Relaxed crystal structures

PtAlSbO6 (P42nm), relaxed in r2SCAN:
{"group": "P4_2nm", "cell": {"a": 4.536, "c": 9.134}, "sites": [["Sb", "2a", 0, 0, 0], ["Al", "2a", 0, 0, 0.3326], ["Pt", "2a", 0, 0, 0.6654], ["O", "4c", 0.3102, 0.3102, 0.9909], ["O", "4c", 0.3001, 0.3001, 0.3345], ["O", "4c", 0.3111, 0.3111, 0.6711]]}

MgAl2Te2O10 (P42/mnm), relaxed in r2SCAN:
{"group": "P4_2/mnm", "cell": {"a": 4.509, "c": 14.863}, "sites": [["Mg", "2a", 0, 0, 0], ["Al", "4e", 0, 0, 0.1982], ["Te", "4e", 0, 0, 0.3939], ["O", "4f", 0.3111, 0.3111, 0], ["O", "8j", 0.3022, 0.3022, 0.2023], ["O", "8j", 0.2984, 0.2984, 0.3946]]}

LiPt2AlO6 (R3), relaxed in r2SCAN:
{"group": "R3", "cell": {"a": 5.101, "c": 13.358}, "sites": [["Pt", "3a", 0, 0, 0.158], ["Pt", "3a", 0, 0, 0.8446], ["Al", "3a", 0, 0, 0.3593], ["Li", "3a", 0, 0, 0.6351], ["O", "9b", 0.3033, 0.0202, 0.2551], ["O", "9b", 0.6918, 0.0195, 0.7533]]}
